Relaxed point defects in Ge5Si11 (P1)

Each is one defect in a periodic cell, named by the atoms that it adds and removes. Nearby atoms may have rearranged, and its site needn't be the most stable one. Unless it was free, the lattice is the bulk crystal's, which may come from another functional.

One Ge vacancy (Ge19Si44), relaxed in r2SCAN:
63
Lattice="1.1242 1.1696 10.1757 3.3745 -9.736 0.0007 13.4921 0.0003 0.0006" pbc="T T T"
Si 3.452 -7.365 0.419
Si 10.132 -7.384 0.521
Si 14.678 -6.598 0.602
Si 7.899 -6.623 0.659
Si 7.844 -4.294 1.103
Si 14.607 -4.275 1.117
Si 5.609 -3.498 1.282
Si 12.363 -3.5 1.289
Si 12.346 -1.185 1.727
Si 5.601 -1.18 1.752
Si 10.125 -0.402 1.814
Si 3.404 -0.344 1.96
Si 13.546 -7.813 2.293
Si 6.805 -7.738 2.435
Ge 4.525 -6.981 2.544
Ge 11.293 -6.983 2.574
Si 4.473 -4.628 3.03
Si 11.221 -4.62 3.047
Si 9 -3.813 3.124
Si 2.218 -3.862 3.17
Si 9.038 -1.512 3.579
Si 2.261 -1.552 3.651
Ge 6.756 -0.752 3.811
Ge 13.486 -0.778 3.804
Si 16.89 -8.172 4.318
Si 10.155 -8.144 4.348
Ge 14.614 -7.426 4.414
Ge 7.949 -7.223 4.551
Ge 14.503 -5.032 4.943
Si 5.614 -4.253 5.059
Ge 7.996 -4.716 5.154
Si 12.169 -4.319 5.186
Ge 12.312 -1.972 5.616
Ge 5.542 -1.933 5.595
Si 10.05 -1.184 5.674
Si 3.304 -1.136 5.717
Ge 13.448 -8.578 6.244
Ge 6.749 -8.539 6.256
Si 4.47 -7.802 6.375
Si 11.182 -7.797 6.419
Ge 4.547 -5.452 6.847
Ge 10.911 -5.473 7.046
Ge 15.705 -4.693 7.052
Ge 8.873 -2.62 7.232
Ge 2.215 -2.289 7.53
Si 6.707 -1.609 7.652
Si 13.424 -1.552 7.707
Si 6.733 0.704 8.097
Si 13.466 0.768 8.099
Si 7.918 -8.178 8.331
Si 14.617 -8.199 8.302
Si 8.122 -5.846 8.689
Si 14.586 -5.886 8.802
Si 5.809 -5.063 8.872
Si 12.354 -5.082 8.959
Si 5.636 -2.761 9.401
Si 12.333 -2.763 9.429
Si 10.058 -2.085 9.438
Si 3.414 -1.936 9.597
Si 10.114 0.283 9.947
Si 3.435 0.396 10.072
Ge 4.529 -8.559 10.16
Ge 7.875 1.158 10.165

One Ge vacancy (Ge19Si44, charge +2), loosely relaxed in r2SCAN:
63
Lattice="1.1242 1.1696 10.1757 3.3745 -9.736 0.0007 13.4921 0.0003 0.0006" pbc="T T T"
Si 3.368 -7.372 0.466
Si 10.102 -7.372 0.465
Si 7.893 -6.579 0.626
Si 14.616 -6.588 0.609
Si 14.628 -4.27 1.133
Si 7.845 -4.292 1.189
Si 5.619 -3.492 1.308
Si 12.394 -3.494 1.268
Si 5.596 -1.18 1.747
Si 12.349 -1.189 1.733
Si 3.393 -0.362 1.923
Si 10.136 -0.406 1.879
Si 13.523 -7.818 2.313
Si 6.76 -7.768 2.351
Ge 4.507 -6.977 2.543
Ge 11.274 -6.996 2.532
Si 11.259 -4.638 2.989
Si 4.544 -4.641 3.068
Si 2.28 -3.864 3.167
Si 9.054 -3.865 3.213
Si 2.28 -1.56 3.643
Si 9.042 -1.561 3.634
Ge 6.771 -0.802 3.8
Ge 13.508 -0.766 3.788
Si 10.155 -8.202 4.286
Si 16.886 -8.173 4.313
Ge 14.609 -7.435 4.417
Ge 7.923 -7.394 4.456
Ge 14.587 -5.045 4.916
Si 12.296 -4.259 5.048
Ge 8.048 -5.006 5.135
Si 5.668 -4.292 5.138
Ge 5.596 -1.964 5.609
Ge 12.347 -1.939 5.599
Si 3.33 -1.191 5.712
Si 10.07 -1.198 5.711
Ge 6.722 -8.598 6.223
Ge 13.435 -8.561 6.269
Si 4.453 -7.822 6.37
Si 11.141 -7.801 6.361
Ge 11.081 -5.405 6.791
Ge 4.51 -5.479 6.857
Ge 15.688 -4.688 7.05
Ge 8.976 -2.429 7.513
Ge 2.221 -2.295 7.532
Si 6.699 -1.601 7.689
Si 13.436 -1.536 7.692
Si 6.728 0.743 8.098
Si 13.45 0.776 8.102
Si 7.888 -8.166 8.274
Si 14.602 -8.181 8.323
Si 14.541 -5.867 8.781
Si 7.843 -5.832 8.775
Si 5.633 -5.024 8.922
Si 12.29 -5.034 8.906
Si 5.607 -2.727 9.44
Si 12.364 -2.732 9.424
Si 10.135 -2.005 9.627
Si 3.394 -1.913 9.598
Si 10.119 0.35 10.014
Si 3.396 0.417 10.054
Ge 11.237 -8.565 10.167
Ge 4.498 -8.546 10.162

One Ge vacancy (Ge19Si44, charge -2, atomic moments summing to 1 μB), loosely relaxed in r2SCAN:
63
Lattice="1.1242 1.1696 10.1757 3.3745 -9.736 0.0007 13.4921 0.0003 0.0006" pbc="T T T"
Si 3.408 -7.356 0.434
Si 10.111 -7.365 0.487
Si 7.872 -6.614 0.619
Si 14.65 -6.604 0.626
Si 7.879 -4.283 1.109
Si 14.605 -4.272 1.115
Si 5.634 -3.504 1.271
Si 12.361 -3.505 1.287
Si 5.608 -1.185 1.745
Si 12.345 -1.185 1.734
Si 3.4 -0.36 1.928
Si 10.122 -0.396 1.868
Si 13.527 -7.809 2.326
Si 6.808 -7.764 2.391
Ge 4.531 -6.984 2.535
Ge 11.266 -6.985 2.56
Si 4.496 -4.623 3.025
Si 11.218 -4.618 3.045
Si 2.253 -3.862 3.15
Si 8.978 -3.863 3.163
Si 2.277 -1.552 3.643
Si 9.041 -1.553 3.62
Ge 6.767 -0.764 3.812
Ge 13.498 -0.781 3.81
Si 10.137 -8.155 4.343
Si 16.892 -8.17 4.312
Ge 14.617 -7.423 4.433
Ge 7.914 -7.253 4.493
Ge 14.536 -5.019 4.912
Si 5.655 -4.289 5.043
Ge 8.026 -4.821 5.218
Si 12.224 -4.34 5.164
Ge 5.577 -1.967 5.606
Ge 12.312 -1.986 5.607
Si 3.334 -1.151 5.714
Si 10.044 -1.214 5.728
Ge 13.429 -8.598 6.242
Ge 6.753 -8.549 6.243
Si 4.474 -7.803 6.375
Si 11.183 -7.758 6.408
Ge 4.541 -5.445 6.843
Ge 10.881 -5.399 6.981
Ge 15.702 -4.698 7.046
Ge 8.923 -2.653 7.35
Ge 2.218 -2.294 7.52
Si 6.748 -1.582 7.666
Si 13.427 -1.55 7.7
Si 6.712 0.739 8.084
Si 13.454 0.774 8.095
Si 14.606 -8.189 8.309
Si 7.898 -8.136 8.334
Si 8.043 -5.781 8.651
Si 14.571 -5.873 8.811
Si 5.756 -5.063 8.904
Si 12.348 -5.074 8.915
Si 12.337 -2.757 9.425
Si 5.636 -2.742 9.394
Si 10.084 -2.017 9.476
Si 3.411 -1.94 9.592
Si 10.13 0.315 9.996
Si 3.426 0.388 10.045
Ge 4.519 -8.556 10.162
Ge 11.245 -8.564 10.157

One Ge vacancy (Ge19Si44, charge -1, atomic moments summing to 0.5 μB), loosely relaxed in r2SCAN:
63
Lattice="1.1242 1.1696 10.1757 3.3745 -9.736 0.0007 13.4921 0.0003 0.0006" pbc="T T T"
Si 3.453 -7.358 0.4
Si 10.127 -7.376 0.524
Si 7.895 -6.609 0.63
Si 14.674 -6.595 0.601
Si 7.862 -4.277 1.108
Si 14.608 -4.27 1.114
Si 5.613 -3.504 1.276
Si 12.365 -3.501 1.296
Si 5.603 -1.186 1.746
Si 12.347 -1.182 1.735
Si 3.395 -0.364 1.925
Si 10.128 -0.389 1.863
Si 13.552 -7.802 2.316
Si 6.792 -7.772 2.382
Ge 4.522 -6.982 2.527
Ge 11.29 -6.982 2.579
Si 4.468 -4.628 3.03
Si 11.202 -4.617 3.052
Si 2.214 -3.861 3.167
Si 8.967 -3.851 3.153
Si 2.266 -1.552 3.648
Si 9.037 -1.542 3.615
Ge 6.762 -0.764 3.807
Ge 13.488 -0.777 3.812
Si 10.135 -8.159 4.337
Si 16.89 -8.167 4.314
Ge 14.616 -7.407 4.429
Ge 7.913 -7.253 4.471
Ge 14.487 -5.018 4.948
Si 5.647 -4.286 5.031
Ge 8.019 -4.829 5.192
Si 12.141 -4.311 5.195
Ge 5.579 -1.969 5.601
Ge 12.291 -1.96 5.623
Si 3.332 -1.154 5.711
Si 10.024 -1.176 5.724
Ge 6.756 -8.553 6.225
Ge 13.437 -8.568 6.246
Si 4.477 -7.805 6.369
Si 11.159 -7.783 6.413
Ge 4.551 -5.451 6.828
Ge 15.702 -4.69 7.048
Ge 10.844 -5.458 7.058
Ge 8.948 -2.634 7.342
Ge 2.218 -2.291 7.521
Si 6.756 -1.603 7.655
Si 13.423 -1.549 7.707
Si 6.727 0.702 8.093
Si 13.459 0.773 8.094
Si 7.915 -8.169 8.311
Si 14.609 -8.185 8.312
Si 8.153 -5.831 8.638
Si 14.572 -5.873 8.801
Si 5.824 -5.057 8.848
Si 12.334 -5.064 8.957
Si 5.652 -2.754 9.388
Si 12.33 -2.746 9.442
Si 10.078 -2.005 9.481
Si 3.421 -1.943 9.581
Si 10.132 0.321 10.001
Si 3.43 0.385 10.043
Ge 4.524 -8.557 10.155
Ge 7.873 1.169 10.163

One Ge vacancy (Ge19Si44, charge +1, atomic moments summing to 0.4 μB), loosely relaxed in r2SCAN:
63
Lattice="1.1242 1.1696 10.1757 3.3745 -9.736 0.0007 13.4921 0.0003 0.0006" pbc="T T T"
Si 3.394 -7.369 0.453
Si 10.113 -7.379 0.489
Si 14.637 -6.593 0.613
Si 7.893 -6.6 0.659
Si 7.848 -4.289 1.141
Si 14.619 -4.271 1.12
Si 5.617 -3.492 1.291
Si 12.382 -3.494 1.274
Si 12.348 -1.185 1.727
Si 5.6 -1.178 1.751
Si 10.13 -0.404 1.845
Si 3.4 -0.353 1.941
Si 13.527 -7.817 2.307
Si 6.779 -7.756 2.399
Ge 4.514 -6.973 2.546
Ge 11.278 -6.987 2.549
Si 4.508 -4.628 3.044
Si 11.241 -4.625 3.007
Si 2.252 -3.858 3.161
Si 9.026 -3.835 3.162
Si 2.273 -1.552 3.646
Si 9.042 -1.533 3.605
Ge 6.766 -0.772 3.806
Ge 13.5 -0.764 3.79
Si 10.149 -8.166 4.314
Si 16.89 -8.169 4.315
Ge 14.61 -7.434 4.416
Ge 7.929 -7.305 4.507
Ge 14.561 -5.04 4.921
Ge 8.014 -4.85 5.134
Si 5.63 -4.269 5.095
Si 12.257 -4.275 5.092
Ge 5.571 -1.947 5.602
Ge 12.337 -1.945 5.599
Si 3.318 -1.161 5.714
Si 10.059 -1.2 5.693
Ge 6.736 -8.566 6.241
Ge 13.439 -8.574 6.256
Si 4.46 -7.811 6.375
Si 11.155 -7.796 6.386
Ge 4.529 -5.466 6.853
Ge 11.063 -5.42 6.895
Ge 15.696 -4.692 7.05
Ge 8.941 -2.569 7.368
Ge 2.22 -2.294 7.526
Si 6.713 -1.614 7.666
Si 13.431 -1.542 7.694
Si 6.732 0.72 8.094
Si 13.456 0.772 8.1
Si 7.897 -8.183 8.307
Si 14.606 -8.192 8.312
Si 7.941 -5.854 8.776
Si 14.569 -5.88 8.792
Si 12.332 -5.052 8.939
Si 5.694 -5.044 8.912
Si 5.623 -2.74 9.418
Si 12.355 -2.743 9.424
Si 10.098 -2.047 9.526
Si 3.404 -1.924 9.594
Si 10.115 0.314 9.981
Si 3.411 0.403 10.066
Ge 4.511 -8.55 10.16
Ge 7.867 1.164 10.162

Al in place of one Si atom (AlGe40Si87, charge -1), relaxed in r2SCAN:
128
Lattice="10.1176 9.7364 -0.0001 -4.4986 8.5665 -10.1764 -2.2503 10.9056 10.175" pbc="T T T"
Si -0.027 14.033 -9.067
Si 4.474 17.119 -8.423
Si -1.099 10.496 -7.831
Ge -3.357 11.319 -7.637
Si 3.337 13.665 -7.22
Si 1.132 14.441 -7.062
Si -2.221 7.005 -6.536
Si 1.166 16.744 -6.531
Ge 5.633 17.544 -6.359
Si 2.279 10.138 -5.857
Si 5.652 19.879 -5.869
Ge 0.01 10.89 -5.748
Ge 3.378 20.62 -5.746
Ge 0 13.283 -5.282
Ge 6.758 13.273 -5.296
Si -2.274 14.009 -5.116
Al 4.451 14.012 -5.116
Ge -2.268 16.334 -4.572
Ge 4.476 16.372 -4.556
Si -1.159 7.381 -4.468
Si 2.23 17.142 -4.461
Ge -1.147 9.714 -3.937
Ge 2.206 19.464 -3.928
Si -3.415 10.481 -3.798
Si 3.315 10.476 -3.775
Si -0.055 20.229 -3.79
Ge -3.351 12.831 -3.32
Ge 3.379 12.809 -3.289
Ge 1.083 13.599 -3.114
Ge 7.843 13.603 -3.15
Ge 4.455 23.348 -3.134
Ge -2.284 6.263 -2.669
Ge -5.644 16.005 -2.661
Ge 1.11 16.001 -2.668
Si 2.191 7.019 -2.471
Si -1.164 16.756 -2.486
Si 5.57 16.791 -2.482
Si 2.197 9.329 -2.063
Si -1.172 19.072 -2.072
Si 5.584 19.094 -2.055
Si 6.738 10.124 -1.854
Si -3.384 19.855 -1.85
Si -0.014 10.123 -1.848
Si 3.362 19.862 -1.848
Si -0.05 12.44 -1.358
Si 6.71 12.441 -1.377
Si 3.338 22.176 -1.363
Si 1.139 3.511 -1.219
Si 4.492 13.24 -1.215
Si -2.252 13.256 -1.217
Si 1.129 22.995 -1.229
Si 1.105 5.833 -0.754
Si -2.253 15.58 -0.756
Si 4.499 15.572 -0.767
Si 1.123 25.323 -0.774
Si -1.12 6.625 -0.6
Si 5.638 6.628 -0.59
Si -4.485 16.361 -0.583
Si 2.275 16.361 -0.596
Si -1.103 8.938 -0.127
Si 5.649 8.941 -0.13
Si -4.476 18.676 -0.128
Si 2.274 18.673 -0.128
Ge 3.375 9.747 -0.006
Ge 10.114 9.739 0.004
Ge -3.372 9.759 0.002
Ge -0.004 19.472 -0.015
Si -0.024 2.366 0.473
Si -3.404 12.115 0.483
Si 3.356 12.106 0.489
Si -0.024 21.827 0.461
Si 1.126 12.869 0.645
Si 7.865 12.868 0.636
Si -2.246 22.605 0.643
Si 4.487 22.609 0.653
Si 1.128 15.202 1.111
Si 7.861 15.198 1.114
Si 4.483 24.938 1.127
Si 2.245 6.249 1.27
Si -1.103 15.979 1.273
Si 5.624 15.976 1.274
Si 2.238 25.713 1.262
Si 2.232 8.562 1.742
Si -1.144 18.293 1.741
Si 5.599 18.292 1.736
Si 6.756 9.348 1.908
Si 0.014 9.35 1.906
Si -3.364 19.08 1.91
Si 3.384 19.092 1.908
Si 0.019 11.67 2.346
Si 6.769 11.667 2.346
Si 3.389 21.408 2.357
Ge -2.239 12.487 2.549
Ge 1.122 22.215 2.525
Ge 4.508 12.477 2.556
Si 1.13 5.108 3.008
Si 4.497 14.84 3.012
Si -2.234 14.851 3.003
Si -1.098 5.871 3.134
Si -4.456 15.601 3.141
Si 2.271 15.614 3.139
Si -1.084 8.173 3.635
Si 2.282 17.92 3.64
Ge 3.398 8.958 3.805
Ge 0.015 18.705 3.804
Ge 6.771 18.691 3.789
Si 3.399 11.298 4.324
Si 6.775 21.021 4.312
Ge 1.133 12.055 4.428
Ge 4.525 21.795 4.429
Ge 1.111 14.45 4.892
Ge 7.858 14.448 4.888
Si -1.158 15.187 5.064
Si 5.587 15.186 5.061
Ge -1.147 17.513 5.606
Ge 5.602 17.515 5.592
Si -0.027 8.55 5.708
Si 3.342 18.301 5.708
Ge -0.026 10.882 6.241
Ge 3.341 20.634 6.238
Si -2.292 11.651 6.376
Ge -2.219 14.001 6.865
Ge 4.508 14.01 6.857
Ge 2.203 14.794 7.046
Ge 2.22 17.186 7.514
Si 6.698 17.937 7.677
Si 6.704 20.251 8.108
Si 1.096 13.606 8.813

Al in place of one Ge atom (AlGe39Si88, charge -1), relaxed in r2SCAN:
128
Lattice="10.1176 9.7364 -0.0001 -4.4986 8.5665 -10.1764 -2.2503 10.9056 10.175" pbc="T T T"
Si -0.001 14.036 -9.068
Si 4.474 17.125 -8.431
Si -1.099 10.489 -7.832
Ge -3.357 11.311 -7.63
Si 3.364 13.676 -7.152
Si 1.127 14.437 -7.041
Si -2.211 7.011 -6.537
Si 1.16 16.741 -6.524
Ge 5.636 17.523 -6.368
Si 2.269 10.139 -5.851
Si 5.648 19.864 -5.861
Ge 0.002 10.903 -5.758
Ge 3.383 20.627 -5.749
Ge -0.01 13.287 -5.279
Ge 6.74 13.288 -5.293
Si -2.277 14.008 -5.133
Si 4.471 14.002 -5.102
Ge -2.261 16.332 -4.562
Ge 4.465 16.335 -4.568
Si -1.154 7.39 -4.465
Si 2.208 17.133 -4.446
Ge -1.142 9.723 -3.936
Ge 2.228 19.462 -3.938
Si -3.412 10.482 -3.798
Si 3.348 10.493 -3.795
Si -0.045 20.219 -3.798
Ge -3.341 12.834 -3.322
Ge 3.389 12.835 -3.32
Al 1.081 13.612 -3.125
Ge 7.827 13.614 -3.133
Ge 4.463 23.343 -3.135
Ge -2.27 6.271 -2.661
Ge -5.642 15.999 -2.663
Ge 1.098 16.004 -2.658
Si 2.203 7.037 -2.479
Si -1.157 16.778 -2.476
Si 5.572 16.761 -2.481
Si 2.203 9.356 -2.074
Si -1.178 19.088 -2.067
Si 5.579 19.08 -2.071
Si -0.019 10.118 -1.835
Si 6.738 10.122 -1.848
Si -3.387 19.865 -1.844
Si 3.364 19.859 -1.848
Si 6.721 12.438 -1.358
Si 3.34 22.175 -1.365
Si -0.045 12.42 -1.348
Si 1.132 3.523 -1.225
Si -2.24 13.243 -1.214
Si 4.516 13.248 -1.243
Si 1.132 22.994 -1.227
Si 1.118 5.845 -0.754
Si -2.245 15.573 -0.76
Si 4.483 15.572 -0.76
Si 1.119 25.316 -0.752
Si -1.115 6.619 -0.583
Si 5.637 6.63 -0.598
Si -4.475 16.356 -0.593
Si 2.258 16.38 -0.6
Si -1.103 8.926 -0.127
Si 5.648 8.94 -0.125
Si -4.474 18.668 -0.13
Si 2.277 18.681 -0.119
Ge 0.003 0.007 -0.003
Ge -3.375 9.745 -0.004
Ge 3.373 9.748 -0.009
Ge 0 19.484 -0.004
Si -0.017 2.37 0.476
Si -3.41 12.109 0.474
Si 3.348 12.112 0.461
Si -0.023 21.845 0.472
Si 1.112 12.859 0.649
Si 7.874 12.863 0.65
Si -2.251 22.609 0.643
Si 4.486 22.605 0.653
Si 1.125 15.195 1.105
Si 7.853 15.192 1.117
Si 4.489 24.938 1.116
Si 2.258 6.244 1.28
Si -1.108 15.978 1.275
Si 5.62 15.977 1.273
Si 2.251 25.713 1.289
Si 2.232 8.56 1.742
Si -1.144 18.292 1.744
Si 5.597 18.294 1.742
Si 0.013 9.349 1.906
Si 6.753 9.344 1.916
Si -3.363 19.082 1.902
Si 3.383 19.095 1.912
Si 6.768 11.663 2.349
Si 0.029 11.667 2.358
Si 3.387 21.409 2.357
Ge -2.236 12.479 2.541
Ge 4.505 12.48 2.535
Ge 1.127 22.221 2.55
Si 1.114 5.109 3.009
Si -2.241 14.842 3.006
Si 4.495 14.84 3.01
Si -1.108 5.881 3.131
Si -4.466 15.613 3.133
Si 2.266 15.61 3.132
Si -1.086 8.184 3.64
Si 2.284 17.915 3.637
Ge 3.391 8.958 3.807
Ge 0.019 18.706 3.806
Ge 6.764 18.699 3.802
Si 3.4 11.3 4.313
Si 6.767 21.039 4.313
Ge 1.131 12.049 4.438
Ge 4.502 21.797 4.435
Ge 1.112 14.445 4.889
Ge 7.863 14.45 4.887
Si -1.157 15.185 5.061
Si 5.591 15.179 5.06
Ge -1.146 17.512 5.606
Ge 5.605 17.503 5.603
Si -0.021 8.548 5.711
Si 3.349 18.284 5.703
Ge 3.348 20.61 6.244
Ge -0.024 10.88 6.251
Si -2.291 11.65 6.377
Ge -2.231 14.001 6.855
Ge 4.515 14.003 6.856
Ge 2.206 14.788 7.041
Ge 2.225 17.18 7.507
Si 6.703 17.931 7.695
Si 6.702 20.25 8.108
Si 1.089 13.613 8.81

As in place of one Ge atom (AsGe39Si88, charge +1), relaxed in r2SCAN:
128
Lattice="10.1176 9.7364 -0.0001 -4.4986 8.5665 -10.1764 -2.2503 10.9056 10.175" pbc="T T T"
Si 0.001 14.022 -9.065
Si 4.474 17.115 -8.426
Si -1.101 10.494 -7.827
Ge -3.362 11.301 -7.632
Si 3.372 13.676 -7.159
Si 1.132 14.432 -7.035
Si -2.21 7.007 -6.533
Si 1.182 16.741 -6.534
Ge 5.642 17.525 -6.372
Si 2.276 10.126 -5.856
Si 5.646 19.862 -5.859
Ge 0.01 10.875 -5.746
Ge 3.382 20.621 -5.744
Ge -0.004 13.265 -5.274
Ge 6.736 13.275 -5.284
Si -2.274 13.993 -5.124
Si 4.466 14.012 -5.111
Ge 4.475 16.337 -4.577
Si -1.151 7.377 -4.463
Ge -2.296 16.31 -4.524
Si 2.214 17.127 -4.445
Ge -1.145 9.709 -3.932
Ge 2.233 19.458 -3.924
Si -3.41 10.479 -3.799
Si 3.332 10.479 -3.79
Si -0.038 20.203 -3.785
Ge -3.352 12.83 -3.314
Ge 3.393 12.829 -3.32
Ge 1.086 13.611 -3.124
Ge 7.829 13.612 -3.133
Ge 4.456 23.342 -3.133
Ge -2.272 6.265 -2.662
Ge -5.638 15.994 -2.656
Ge 1.108 15.999 -2.647
Si 2.205 7.024 -2.478
Si -1.153 16.774 -2.462
Si 5.573 16.764 -2.482
Si 2.203 9.339 -2.063
Si -1.174 19.087 -2.054
Si 5.586 19.08 -2.066
Si 6.743 10.121 -1.853
Si -0.009 10.119 -1.848
Si -3.39 19.859 -1.841
Si 3.371 19.857 -1.84
Si -0.033 12.433 -1.364
Si 6.717 12.435 -1.366
Si 3.341 22.171 -1.364
Si 1.135 3.52 -1.22
Si -2.239 13.252 -1.223
Si 4.511 13.257 -1.232
Si 1.132 22.983 -1.23
Si 1.12 5.846 -0.751
Si -2.258 15.572 -0.752
Si 4.495 15.576 -0.753
Si 1.124 25.306 -0.757
Si -1.11 6.624 -0.588
Si 5.645 6.62 -0.594
Si -4.483 16.361 -0.585
Si 2.27 16.362 -0.577
Si -1.092 8.934 -0.127
Si 5.655 8.933 -0.136
Si -4.479 18.672 -0.121
Si 2.274 18.674 -0.124
Ge -3.369 9.738 0.002
Ge 10.113 9.743 0.002
Ge 3.391 9.753 -0.007
Ge 0.004 19.482 0.004
Si -0.022 2.368 0.474
Si -3.397 12.1 0.472
Si 3.349 12.112 0.464
Si -0.022 21.843 0.474
Si 1.123 12.87 0.644
Si 7.872 12.871 0.642
Si -2.25 22.597 0.644
Si 4.496 22.603 0.646
Si 1.118 15.197 1.122
Si 7.863 15.198 1.119
Si 4.491 24.93 1.12
Si 2.266 6.228 1.291
Si -1.116 15.979 1.282
Si 5.628 15.973 1.284
Si 2.255 25.708 1.281
Si 2.223 8.555 1.72
Si -1.146 18.293 1.746
Si 5.596 18.29 1.746
Si 0.006 9.354 1.921
Si 6.755 9.359 1.898
Si -3.362 19.082 1.91
Si 3.381 19.086 1.911
Si 0.015 11.672 2.342
Si 6.778 11.67 2.349
Si 3.393 21.404 2.349
Ge -2.247 12.479 2.545
Ge 4.518 12.474 2.527
Ge 1.132 22.218 2.548
Si 1.119 5.096 3.012
Si -2.25 14.839 3.012
Si 4.494 14.836 3.018
Si -1.105 5.871 3.14
Si -4.477 15.61 3.14
Si 2.27 15.609 3.141
Si -1.098 8.174 3.639
Si 2.283 17.914 3.643
As 3.388 8.958 3.811
Ge 0.018 18.694 3.806
Ge 6.756 18.699 3.804
Si 3.398 11.324 4.317
Si 6.767 21.036 4.319
Ge 1.116 12.045 4.427
Ge 4.501 21.789 4.431
Ge 1.118 14.443 4.894
Ge 7.857 14.446 4.894
Si -1.156 15.177 5.062
Si 5.588 15.181 5.064
Ge -1.142 17.504 5.607
Ge 5.602 17.507 5.606
Si -0.048 8.565 5.705
Si 3.344 18.288 5.71
Ge 3.347 20.619 6.244
Ge -0.03 10.889 6.252
Si -2.297 11.654 6.383
Ge -2.229 14.003 6.86
Ge 4.511 13.998 6.851
Ge 2.206 14.782 7.046
Ge 2.226 17.174 7.513
Si 6.704 17.929 7.692
Si 6.705 20.245 8.111
Si 1.091 13.608 8.811

One interstitial H atom (Ge20HSi44, charge +1), loosely relaxed in r2SCAN:
65
Lattice="1.1242 1.1696 10.1757 3.3745 -9.736 0.0007 13.4921 0.0003 0.0006" pbc="T T T"
Ge 0.017 -0.023 0.006
Ge 6.757 -0.007 0.014
Si 3.34 -7.416 0.54
Si 10.138 -7.389 0.5
Si 7.934 -6.615 0.705
Si 14.623 -6.61 0.667
Si 7.884 -4.285 1.143
Si 14.611 -4.288 1.143
Si 5.656 -3.49 1.289
Si 12.375 -3.519 1.289
Si 12.34 -1.212 1.738
Si 5.61 -1.185 1.761
Si 3.396 -0.401 1.93
Si 10.137 -0.402 1.925
Si 6.787 -7.825 2.37
Si 13.528 -7.825 2.367
Ge 4.532 -7.021 2.584
Ge 11.281 -7.012 2.57
Si 11.248 -4.654 3.027
Si 4.497 -4.648 2.979
Si 2.283 -3.87 3.156
Si 9.031 -3.869 3.166
Si 2.29 -1.57 3.656
Si 9.041 -1.57 3.663
Ge 6.78 -0.788 3.816
Ge 13.507 -0.828 3.789
Si 10.157 -8.192 4.331
Si 16.868 -8.241 4.294
Ge 7.896 -7.433 4.446
Ge 14.626 -7.442 4.45
Ge 7.872 -5.05 4.912
Ge 14.589 -5.045 4.886
Si 5.619 -4.262 4.997
Si 12.328 -4.301 5.08
Ge 5.603 -1.96 5.62
Ge 12.351 -1.978 5.62
Si 3.349 -1.183 5.725
Si 10.1 -1.192 5.731
Ge 6.739 -8.586 6.262
Ge 13.465 -8.602 6.266
Si 4.439 -7.934 6.345
Si 11.204 -7.835 6.397
Ge 4.3 -5.566 6.491
Ge 11.264 -5.491 6.873
Ge 8.963 -4.689 7.065
Ge 15.628 -4.668 7.07
Ge 2.232 -2.284 7.532
Ge 8.984 -2.306 7.538
Si 13.447 -1.555 7.712
Si 6.719 -1.549 7.699
H 5.284 -5.461 7.841
Si 6.711 0.763 8.125
Si 13.439 0.758 8.133
Si 14.608 -8.198 8.346
Si 7.873 -8.199 8.356
Si 14.584 -5.893 8.839
Si 7.941 -5.893 8.869
Si 12.383 -5.064 8.963
Si 5.799 -5.027 9.241
Si 5.625 -2.693 9.439
Si 12.366 -2.75 9.434
Si 3.388 -1.958 9.61
Si 10.149 -1.953 9.608
Si 3.41 0.351 10.07
Si 10.147 0.355 10.068

One interstitial H atom (Ge20HSi44, charge -1), loosely relaxed in r2SCAN:
65
Lattice="1.1242 1.1696 10.1757 3.3745 -9.736 0.0007 13.4921 0.0003 0.0006" pbc="T T T"
Ge 3.388 -9.718 0.013
Ge 10.124 -9.724 0.001
Si 3.344 -7.359 0.485
Si 10.138 -7.358 0.471
H 5.861 -8.071 0.551
Si 7.948 -6.553 0.623
Si 14.609 -6.609 0.644
Si 7.893 -4.251 1.121
Si 14.612 -4.281 1.12
Si 5.645 -3.507 1.282
Si 12.384 -3.489 1.287
Si 12.344 -1.176 1.747
Si 5.616 -1.199 1.753
Si 3.4 -0.451 1.908
Si 10.129 -0.387 1.914
Si 6.62 -7.852 2.055
Si 13.514 -7.808 2.355
Ge 4.458 -6.963 2.576
Ge 11.264 -6.998 2.561
Si 4.495 -4.615 3.033
Si 11.251 -4.633 3.016
Si 2.269 -3.858 3.145
Si 9.028 -3.852 3.15
Si 2.288 -1.565 3.655
Si 9.036 -1.554 3.656
Ge 6.773 -0.767 3.812
Ge 13.517 -0.767 3.807
Si 10.093 -8.161 4.31
Si 16.885 -8.167 4.345
Ge 7.791 -7.447 4.274
Ge 14.621 -7.431 4.442
Ge 7.866 -5.066 4.869
Ge 14.605 -5.039 4.892
Si 5.614 -4.282 5.069
Si 12.341 -4.288 5.072
Ge 5.609 -1.96 5.619
Ge 12.354 -1.961 5.614
Si 3.352 -1.171 5.723
Si 10.095 -1.183 5.728
Ge 6.744 -8.566 6.215
Ge 13.445 -8.587 6.254
Si 4.472 -7.823 6.397
Si 11.18 -7.818 6.366
Ge 4.533 -5.468 6.861
Ge 11.237 -5.469 6.851
Ge 8.914 -4.722 7.048
Ge 15.715 -4.692 7.036
Ge 2.229 -2.305 7.515
Ge 8.969 -2.319 7.513
Si 6.711 -1.534 7.71
Si 13.455 -1.536 7.706
Si 6.703 0.78 8.105
Si 13.455 0.781 8.124
Si 7.867 -8.194 8.323
Si 14.614 -8.173 8.326
Si 14.589 -5.858 8.798
Si 7.824 -5.901 8.872
Si 12.389 -5.048 8.927
Si 5.636 -5.047 8.966
Si 5.615 -2.73 9.424
Si 12.368 -2.73 9.424
Si 3.385 -1.946 9.586
Si 10.145 -1.928 9.577
Si 3.403 0.363 10.047
Si 10.148 0.378 10.045
